Relaxed structures from a DFT study of Ni(PF3)2 adsorbed on Si-terminated NiSi2(111)

They can include metastable forms and reference structures, such as a clean host or a free molecule. Learned potentials proposed many of the starting structures, and made any amorphous part.

A slab (F6Ni37P2Si72), relaxed in rev-vdW-DF2 with the first 54 atoms held:
117
Lattice="11.5344 0 0 -5.7672 9.9891 0 0 0 27.5" pbc="T T F"
Si 0 2.22 6
Si 3.845 2.22 6
Si 7.69 2.22 6
Si -1.922 5.55 6
Si 1.922 5.55 6
Si 5.767 5.55 6
Si -3.845 8.879 6
Si 0 8.879 6
Si 3.845 8.879 6
Ni 1.922 1.11 6.785
Ni 5.767 1.11 6.785
Ni 9.612 1.11 6.785
Ni 0 4.44 6.785
Ni 3.845 4.44 6.785
Ni 7.69 4.44 6.785
Ni -1.922 7.769 6.785
Ni 1.922 7.769 6.785
Ni 5.767 7.769 6.785
Si 0 0 7.57
Si 3.845 0 7.57
Si 7.69 0 7.57
Si -1.922 3.33 7.57
Si 1.922 3.33 7.57
Si 5.767 3.33 7.57
Si -3.845 6.659 7.57
Si 0 6.659 7.57
Si 3.845 6.659 7.57
Si 1.922 1.11 9.139
Si 5.767 1.11 9.139
Si 9.612 1.11 9.139
Si 0 4.44 9.139
Si 3.845 4.44 9.139
Si 7.69 4.44 9.139
Si -1.922 7.769 9.139
Si 1.922 7.769 9.139
Si 5.767 7.769 9.139
Ni 0 0 9.924
Ni 3.845 0 9.924
Ni 7.69 0 9.924
Ni -1.922 3.33 9.924
Ni 1.922 3.33 9.924
Ni 5.767 3.33 9.924
Ni -3.845 6.659 9.924
Ni 0 6.659 9.924
Ni 3.845 6.659 9.924
Si 0 2.22 10.709
Si 3.845 2.22 10.709
Si 7.69 2.22 10.709
Si -1.922 5.55 10.709
Si 1.922 5.55 10.709
Si 5.767 5.55 10.709
Si -3.845 8.879 10.709
Si 0 8.879 10.709
Si 3.845 8.879 10.709
Si -1.889 3.316 12.281
Si 1.95 3.311 12.28
Si 5.8 3.301 12.269
Si -3.804 6.638 12.272
Si 0.027 6.636 12.28
Si 3.868 6.635 12.273
Si -5.732 9.981 12.273
Si -1.88 9.976 12.272
Si 1.948 9.975 12.267
Ni 5.804 5.508 13.037
Ni -3.788 8.871 13.04
Ni 3.866 8.87 13.038
Ni 0.03 2.201 13.071
Ni 3.877 2.204 13.072
Ni 7.728 2.198 13.071
Ni -1.894 5.532 13.079
Ni 1.952 5.529 13.064
Ni 0.041 8.856 13.072
Si 5.808 7.749 13.729
Si 1.955 1.089 13.872
Si 5.802 1.09 13.862
Si 9.649 1.088 13.875
Si 0.031 4.419 13.878
Si 3.881 4.425 13.869
Si 7.725 4.415 13.873
Si -1.883 7.75 13.875
Si 1.966 7.746 13.871
Si 5.835 5.501 15.415
Si -3.782 8.847 15.429
Si 3.883 8.869 15.406
Si 0.05 2.187 15.475
Si 3.877 2.203 15.455
Si 7.746 2.19 15.459
Si -1.878 5.522 15.487
Si 1.966 5.515 15.46
Si 0.057 8.834 15.456
Ni 5.821 7.737 15.939
Ni 1.955 1.067 16.181
Ni 5.809 1.08 16.162
Ni 9.668 1.072 16.191
Ni 0.052 4.409 16.178
Ni 3.899 4.432 16.18
Ni 7.742 4.412 16.189
Ni -1.878 7.731 16.191
Ni 1.993 7.735 16.185
Si -1.876 3.3 16.913
Si 1.977 3.293 16.918
Si 5.815 3.307 16.884
Si 0.049 6.634 16.915
Si 3.998 6.704 16.899
Si -1.877 9.953 16.855
Si 1.973 9.957 16.904
Si 7.626 6.679 17.037
Si 5.783 9.826 16.992
Ni 5.863 7.701 18.391
F -3.455 9.906 19.45
F 4.821 4.925 19.657
P 4.819 6.503 19.753
P -4.551 8.809 19.758
F 3.277 6.706 20.049
F -3.684 7.964 20.772
F -5.377 9.641 20.815
F 5.306 6.598 21.257

A slab (F6Ni37P2Si72), relaxed in rev-vdW-DF2 with the first 54 atoms held:
117
Lattice="11.5344 0 0 -5.7672 9.9891 0 0 0 27.5" pbc="T T F"
Si 0 2.22 6
Si 3.845 2.22 6
Si 7.69 2.22 6
Si -1.922 5.55 6
Si 1.922 5.55 6
Si 5.767 5.55 6
Si -3.845 8.879 6
Si 0 8.879 6
Si 3.845 8.879 6
Ni 1.922 1.11 6.785
Ni 5.767 1.11 6.785
Ni 9.612 1.11 6.785
Ni 0 4.44 6.785
Ni 3.845 4.44 6.785
Ni 7.69 4.44 6.785
Ni -1.922 7.769 6.785
Ni 1.922 7.769 6.785
Ni 5.767 7.769 6.785
Si 0 0 7.57
Si 3.845 0 7.57
Si 7.69 0 7.57
Si -1.922 3.33 7.57
Si 1.922 3.33 7.57
Si 5.767 3.33 7.57
Si -3.845 6.659 7.57
Si 0 6.659 7.57
Si 3.845 6.659 7.57
Si 1.922 1.11 9.139
Si 5.767 1.11 9.139
Si 9.612 1.11 9.139
Si 0 4.44 9.139
Si 3.845 4.44 9.139
Si 7.69 4.44 9.139
Si -1.922 7.769 9.139
Si 1.922 7.769 9.139
Si 5.767 7.769 9.139
Ni 0 0 9.924
Ni 3.845 0 9.924
Ni 7.69 0 9.924
Ni -1.922 3.33 9.924
Ni 1.922 3.33 9.924
Ni 5.767 3.33 9.924
Ni -3.845 6.659 9.924
Ni 0 6.659 9.924
Ni 3.845 6.659 9.924
Si 0 2.22 10.709
Si 3.845 2.22 10.709
Si 7.69 2.22 10.709
Si -1.922 5.55 10.709
Si 1.922 5.55 10.709
Si 5.767 5.55 10.709
Si -3.845 8.879 10.709
Si 0 8.879 10.709
Si 3.845 8.879 10.709
Si -1.9 3.31 12.273
Si 1.965 3.307 12.273
Si 5.804 3.306 12.28
Si -3.823 6.648 12.272
Si 0.03 6.649 12.273
Si 3.886 6.647 12.269
Si -5.736 9.963 12.268
Si -1.882 9.967 12.281
Si 1.95 9.969 12.281
Ni 0.032 2.184 13.037
Ni -1.91 5.544 13.04
Ni 1.974 5.543 13.036
Ni 3.883 2.196 13.063
Ni 7.728 2.195 13.071
Ni 5.8 5.525 13.071
Ni -3.81 8.867 13.071
Ni 0.037 8.851 13.079
Ni 3.88 8.863 13.073
Si 0.032 4.425 13.729
Si 1.959 1.096 13.868
Si 5.809 1.083 13.877
Si 9.651 1.089 13.876
Si 3.877 4.414 13.866
Si 7.729 4.414 13.872
Si -1.887 7.749 13.876
Si 1.963 7.748 13.876
Si 5.805 7.747 13.863
Si 0.045 2.163 15.406
Si -1.869 5.523 15.431
Si 1.99 5.537 15.413
Si 3.912 2.178 15.459
Si 7.753 2.184 15.476
Si 5.823 5.492 15.455
Si 0.061 8.833 15.488
Si 3.898 8.849 15.461
Si -3.777 8.856 15.455
Ni 0.057 4.408 15.938
Ni 1.974 1.092 16.182
Ni 5.827 1.073 16.178
Ni 9.676 1.082 16.193
Ni 3.884 4.394 16.178
Ni 7.766 4.393 16.181
Ni -1.853 7.73 16.191
Ni 1.978 7.731 16.192
Ni 5.829 7.726 16.163
Si 1.865 3.349 16.888
Si 5.829 3.301 16.914
Si -3.781 6.624 16.852
Si 3.897 6.618 16.889
Si -5.708 9.957 16.901
Si -1.868 9.951 16.914
Si 1.982 9.951 16.915
Si -1.734 3.333 17.001
Si 0.074 6.502 17.038
Ni 0.07 4.456 18.391
F -2.902 5.419 19.445
F 2.997 4.808 19.695
P 1.607 4.056 19.755
P -1.426 4.946 19.756
F 2.154 2.592 20.009
F -1.791 3.832 20.814
F -1.07 6.102 20.77
F 1.279 4.392 21.268

A slab (F6Ni37P2Si72), relaxed in rev-vdW-DF2 with the first 54 atoms held:
117
Lattice="11.5344 0 0 -5.7672 9.9891 0 0 0 27.5" pbc="T T F"
Si 0 2.22 6
Si 3.845 2.22 6
Si 7.69 2.22 6
Si -1.922 5.55 6
Si 1.922 5.55 6
Si 5.767 5.55 6
Si -3.845 8.879 6
Si 0 8.879 6
Si 3.845 8.879 6
Ni 1.922 1.11 6.785
Ni 5.767 1.11 6.785
Ni 9.612 1.11 6.785
Ni 0 4.44 6.785
Ni 3.845 4.44 6.785
Ni 7.69 4.44 6.785
Ni -1.922 7.769 6.785
Ni 1.922 7.769 6.785
Ni 5.767 7.769 6.785
Si 0 0 7.57
Si 3.845 0 7.57
Si 7.69 0 7.57
Si -1.922 3.33 7.57
Si 1.922 3.33 7.57
Si 5.767 3.33 7.57
Si -3.845 6.659 7.57
Si 0 6.659 7.57
Si 3.845 6.659 7.57
Si 1.922 1.11 9.139
Si 5.767 1.11 9.139
Si 9.612 1.11 9.139
Si 0 4.44 9.139
Si 3.845 4.44 9.139
Si 7.69 4.44 9.139
Si -1.922 7.769 9.139
Si 1.922 7.769 9.139
Si 5.767 7.769 9.139
Ni 0 0 9.924
Ni 3.845 0 9.924
Ni 7.69 0 9.924
Ni -1.922 3.33 9.924
Ni 1.922 3.33 9.924
Ni 5.767 3.33 9.924
Ni -3.845 6.659 9.924
Ni 0 6.659 9.924
Ni 3.845 6.659 9.924
Si 0 2.22 10.709
Si 3.845 2.22 10.709
Si 7.69 2.22 10.709
Si -1.922 5.55 10.709
Si 1.922 5.55 10.709
Si 5.767 5.55 10.709
Si -3.845 8.879 10.709
Si 0 8.879 10.709
Si 3.845 8.879 10.709
Si -1.895 3.306 12.28
Si 1.946 3.305 12.273
Si 5.808 3.308 12.272
Si -3.802 6.647 12.272
Si 0.026 6.645 12.267
Si 3.88 6.651 12.273
Si -5.74 9.97 12.28
Si -1.89 9.96 12.269
Si 1.956 9.976 12.281
Ni 3.881 2.179 13.037
Ni 1.943 5.541 13.037
Ni 5.824 5.542 13.04
Ni 0.029 2.199 13.064
Ni 7.718 2.202 13.079
Ni -1.881 5.526 13.072
Ni -3.813 8.863 13.072
Ni 0.038 8.857 13.071
Ni 3.875 8.86 13.071
Si 3.886 4.419 13.729
Si 1.959 1.095 13.869
Si 5.803 1.085 13.873
Si 9.643 1.089 13.878
Si 0.044 4.416 13.871
Si 7.729 4.42 13.875
Si -1.887 7.749 13.862
Si 1.96 7.747 13.875
Si 5.8 7.748 13.872
Si 3.913 2.171 15.414
Si 1.961 5.54 15.406
Si 5.83 5.517 15.429
Si 0.043 2.185 15.46
Si 7.734 2.192 15.487
Si -1.866 5.504 15.456
Si 0.057 8.849 15.459
Si 3.895 8.846 15.475
Si -3.813 8.862 15.455
Ni 3.899 4.407 15.939
Ni 1.977 1.102 16.181
Ni 5.819 1.082 16.189
Ni 9.664 1.079 16.178
Ni 0.071 4.405 16.185
Ni 7.734 4.401 16.191
Ni -1.881 7.739 16.162
Ni 1.978 7.731 16.191
Ni 5.8 7.727 16.181
Si -1.873 3.304 16.915
Si 2.076 3.374 16.897
Si -3.799 6.623 16.854
Si 0.051 6.627 16.904
Si -5.712 9.952 16.918
Si -1.874 9.966 16.885
Si 1.969 9.959 16.913
Si 5.704 3.349 17.036
Si 3.861 6.496 16.994
Ni 3.938 4.371 18.391
F 6.181 6.55 19.447
F 2.885 1.604 19.667
P 2.883 3.183 19.753
P 5.072 5.465 19.756
F 1.339 3.388 20.038
F 5.93 4.609 20.769
F 4.258 6.306 20.816
F 3.359 3.288 21.261

A slab (F6Ni37P2Si72), relaxed in rev-vdW-DF2 with the first 54 atoms held:
117
Lattice="11.5344 0 0 -5.7672 9.9891 0 0 0 27.5" pbc="T T F"
Si 0 2.22 6
Si 3.845 2.22 6
Si 7.69 2.22 6
Si -1.922 5.55 6
Si 1.922 5.55 6
Si 5.767 5.55 6
Si -3.845 8.879 6
Si 0 8.879 6
Si 3.845 8.879 6
Ni 1.922 1.11 6.785
Ni 5.767 1.11 6.785
Ni 9.612 1.11 6.785
Ni 0 4.44 6.785
Ni 3.845 4.44 6.785
Ni 7.69 4.44 6.785
Ni -1.922 7.769 6.785
Ni 1.922 7.769 6.785
Ni 5.767 7.769 6.785
Si 0 0 7.57
Si 3.845 0 7.57
Si 7.69 0 7.57
Si -1.922 3.33 7.57
Si 1.922 3.33 7.57
Si 5.767 3.33 7.57
Si -3.845 6.659 7.57
Si 0 6.659 7.57
Si 3.845 6.659 7.57
Si 1.922 1.11 9.139
Si 5.767 1.11 9.139
Si 9.612 1.11 9.139
Si 0 4.44 9.139
Si 3.845 4.44 9.139
Si 7.69 4.44 9.139
Si -1.922 7.769 9.139
Si 1.922 7.769 9.139
Si 5.767 7.769 9.139
Ni 0 0 9.924
Ni 3.845 0 9.924
Ni 7.69 0 9.924
Ni -1.922 3.33 9.924
Ni 1.922 3.33 9.924
Ni 5.767 3.33 9.924
Ni -3.845 6.659 9.924
Ni 0 6.659 9.924
Ni 3.845 6.659 9.924
Si 0 2.22 10.709
Si 3.845 2.22 10.709
Si 7.69 2.22 10.709
Si -1.922 5.55 10.709
Si 1.922 5.55 10.709
Si 5.767 5.55 10.709
Si -3.845 8.879 10.709
Si 0 8.879 10.709
Si 3.845 8.879 10.709
Si -1.881 3.306 12.273
Si 1.96 3.306 12.28
Si 5.79 3.31 12.273
Si -3.816 6.65 12.273
Si 0.04 6.647 12.268
Si 3.866 6.647 12.272
Si -5.727 9.968 12.28
Si -1.893 9.972 12.281
Si 1.954 9.961 12.268
Ni 7.721 2.182 13.037
Ni -1.873 5.542 13.037
Ni 5.779 5.543 13.041
Ni 0.04 2.197 13.062
Ni 3.885 2.198 13.075
Ni 1.953 5.525 13.071
Ni -3.806 8.855 13.075
Ni 0.033 8.861 13.074
Ni 3.881 8.865 13.071
Si 7.72 4.423 13.728
Si 1.966 1.085 13.877
Si 5.805 1.087 13.877
Si 9.649 1.096 13.865
Si 0.031 4.415 13.865
Si 3.882 4.416 13.874
Si -1.883 7.748 13.877
Si 1.961 7.747 13.863
Si 5.806 7.749 13.875
Si 7.732 2.164 15.408
Si -1.853 5.541 15.409
Si 5.822 5.519 15.432
Si 0.07 2.179 15.457
Si 3.912 2.188 15.482
Si 1.976 5.496 15.454
Si -3.783 8.837 15.483
Si 0.054 8.848 15.463
Si 3.917 8.859 15.454
Ni 7.747 4.407 15.939
Ni 1.983 1.075 16.178
Ni 5.829 1.081 16.194
Ni 9.667 1.095 16.178
Ni 0.04 4.398 16.178
Ni 3.918 4.397 16.186
Ni -1.867 7.731 16.193
Ni 1.988 7.731 16.164
Ni 5.84 7.729 16.188
Si 3.908 6.624 16.842
Si 1.984 3.303 16.915
Si 9.562 3.357 16.871
Si 0.054 6.619 16.898
Si -5.712 9.95 16.915
Si -1.862 9.954 16.915
Si 1.984 9.962 16.899
Si 5.952 3.338 17.026
Si 7.773 6.497 17.03
Ni 7.752 4.413 18.392
F 5.009 5.901 19.44
P 9.147 3.669 19.764
F -0.905 4.217 19.838
P 6.373 5.165 19.755
F 9.47 2.124 19.879
F 5.798 4.128 20.798
F 6.929 6.223 20.786
F 8.792 3.897 21.292

A slab (F6Ni37P2Si72), relaxed in rev-vdW-DF2 with the first 54 atoms held:
117
Lattice="11.5344 0 0 -5.7672 9.9891 0 0 0 27.5" pbc="T T F"
Si 0 2.22 6
Si 3.845 2.22 6
Si 7.69 2.22 6
Si -1.922 5.55 6
Si 1.922 5.55 6
Si 5.767 5.55 6
Si -3.845 8.879 6
Si 0 8.879 6
Si 3.845 8.879 6
Ni 1.922 1.11 6.785
Ni 5.767 1.11 6.785
Ni 9.612 1.11 6.785
Ni 0 4.44 6.785
Ni 3.845 4.44 6.785
Ni 7.69 4.44 6.785
Ni -1.922 7.769 6.785
Ni 1.922 7.769 6.785
Ni 5.767 7.769 6.785
Si 0 0 7.57
Si 3.845 0 7.57
Si 7.69 0 7.57
Si -1.922 3.33 7.57
Si 1.922 3.33 7.57
Si 5.767 3.33 7.57
Si -3.845 6.659 7.57
Si 0 6.659 7.57
Si 3.845 6.659 7.57
Si 1.922 1.11 9.139
Si 5.767 1.11 9.139
Si 9.612 1.11 9.139
Si 0 4.44 9.139
Si 3.845 4.44 9.139
Si 7.69 4.44 9.139
Si -1.922 7.769 9.139
Si 1.922 7.769 9.139
Si 5.767 7.769 9.139
Ni 0 0 9.924
Ni 3.845 0 9.924
Ni 7.69 0 9.924
Ni -1.922 3.33 9.924
Ni 1.922 3.33 9.924
Ni 5.767 3.33 9.924
Ni -3.845 6.659 9.924
Ni 0 6.659 9.924
Ni 3.845 6.659 9.924
Si 0 2.22 10.709
Si 3.845 2.22 10.709
Si 7.69 2.22 10.709
Si -1.922 5.55 10.709
Si 1.922 5.55 10.709
Si 5.767 5.55 10.709
Si -3.845 8.879 10.709
Si 0 8.879 10.709
Si 3.845 8.879 10.709
Si -1.895 3.311 12.28
Si 1.955 3.301 12.269
Si 5.801 3.316 12.281
Si -3.818 6.636 12.28
Si 0.023 6.635 12.273
Si 3.886 6.638 12.272
Si -5.725 9.976 12.272
Si -1.897 9.975 12.267
Si 1.958 9.981 12.273
Ni 1.959 5.509 13.037
Ni 0.02 8.87 13.037
Ni 3.902 8.871 13.04
Ni 0.032 2.204 13.072
Ni 3.883 2.198 13.071
Ni 7.72 2.201 13.071
Ni -1.893 5.529 13.064
Ni 5.796 5.531 13.079
Ni -3.804 8.856 13.072
Si 1.963 7.749 13.729
Si 1.957 1.089 13.863
Si 5.804 1.088 13.875
Si 9.644 1.089 13.872
Si 0.036 4.425 13.869
Si 3.881 4.415 13.873
Si 7.72 4.419 13.878
Si -1.879 7.746 13.871
Si 5.806 7.75 13.875
Si 1.99 5.5 15.414
Si 3.907 8.847 15.429
Si 0.038 8.87 15.406
Si 0.032 2.203 15.455
Si 3.901 2.19 15.459
Si 7.739 2.186 15.475
Si -1.879 5.514 15.46
Si 5.811 5.522 15.487
Si -3.788 8.834 15.456
Ni 1.976 7.737 15.939
Ni 1.964 1.08 16.162
Ni 5.822 1.072 16.191
Ni 9.645 1.067 16.181
Ni 0.054 4.431 16.18
Ni 3.896 4.412 16.19
Ni 7.742 4.408 16.178
Ni -1.852 7.735 16.184
Ni 5.811 7.73 16.191
Si -1.868 3.293 16.918
Si 1.97 3.307 16.885
Si 5.814 3.3 16.913
Si -3.796 6.634 16.915
Si 0.153 6.703 16.896
Si -5.722 9.953 16.854
Si -1.872 9.956 16.904
Si 3.78 6.678 17.037
Si 1.938 9.826 16.994
Ni 2.012 7.7 18.391
F 4.263 9.871 19.448
F 0.948 4.939 19.669
P 0.95 6.518 19.753
P 3.15 8.791 19.757
F -0.593 6.729 20.034
F 4.003 7.932 20.77
F 2.337 9.635 20.816
F 1.424 6.623 21.261
